Relaxed surfaces of NaCdP (P4/nmm)

Miller indices refer to the conventional cell with roughly a = 4.3 Å, c = 7.0 Å. A slab's termination, or an adsorbate's site, needn't be the most stable one. Unless it was free, the lattice is the bulk crystal's, which may come from another functional.

A (001) slab (4 Cd, 4 Na and 4 P atoms), relaxed in r2SCAN:
12
Lattice="4.3232 0 0 0 4.3232 0 0 0 27.0372" pbc="T T F"
Na 1.081 1.081 7.506
P 3.242 3.242 8.312
Cd 3.242 1.081 9.975
Cd 1.081 3.242 9.975
P 1.081 1.081 11.601
Na 3.242 3.242 12.53
Na 1.081 1.081 14.507
P 3.242 3.242 15.436
Cd 3.242 1.081 17.063
Cd 1.081 3.242 17.063
P 1.081 1.081 18.725
Na 3.242 3.242 19.532

A (101) slab (8 Cd, 8 Na and 8 P atoms), relaxed in r2SCAN:
24
Lattice="4.3232 0 0 0 8.3072 0 0 0 28.766" pbc="T T F"
Na 1.081 1.504 7.713
Cd 1.081 6.652 8.077
P 3.242 7.983 8.599
P 1.081 4.115 8.899
Cd 3.242 5.398 9.715
Na 3.242 2.115 10.326
Na 1.081 7.616 11.21
Cd 1.081 4.374 11.594
P 3.242 5.76 12.469
P 1.081 1.866 12.601
Cd 3.242 3.259 13.463
Na 3.242 8.231 14.01
Na 1.081 5.441 14.756
Cd 1.081 2.106 15.303
P 3.242 3.499 16.165
P 1.081 7.912 16.297
Cd 3.242 0.991 17.172
Na 3.242 6.056 17.556
Na 1.081 3.25 18.44
Cd 1.081 8.274 19.051
P 3.242 1.25 19.867
P 1.081 5.689 20.167
Cd 3.242 7.02 20.689
Na 3.242 3.861 21.053

A (103) slab (10 Cd, 10 Na and 10 P atoms), relaxed in r2SCAN:
30
Lattice="4.3232 0 0 0 14.7828 0 0 0 24.9362" pbc="T T F"
P 1.081 1.625 7.503
Na 3.242 14.241 7.692
Cd 1.081 4.23 7.889
Cd 3.242 2.404 8.829
P 3.242 5.175 9
Na 1.081 7.065 9.21
P 1.081 12.714 9.583
Na 3.242 10.58 9.781
Cd 1.081 0.602 9.969
Na 1.081 3.561 11.089
Cd 3.242 13.521 11.059
P 3.242 1.366 11.441
P 1.081 8.932 11.421
Na 3.242 6.335 11.732
Cd 1.081 11.614 12.042
Cd 3.242 9.588 12.894
Na 1.081 0.084 13.204
P 1.081 5.053 13.495
P 3.242 12.269 13.515
Na 3.242 2.857 13.847
Cd 1.081 7.68 13.877
Cd 3.242 5.817 14.967
Na 1.081 10.621 15.155
P 3.242 8.487 15.354
Na 3.242 14.137 15.726
P 1.081 1.244 15.936
Cd 1.081 4.015 16.107
Cd 3.242 2.189 17.047
Na 1.081 6.961 17.244
P 3.242 4.794 17.433
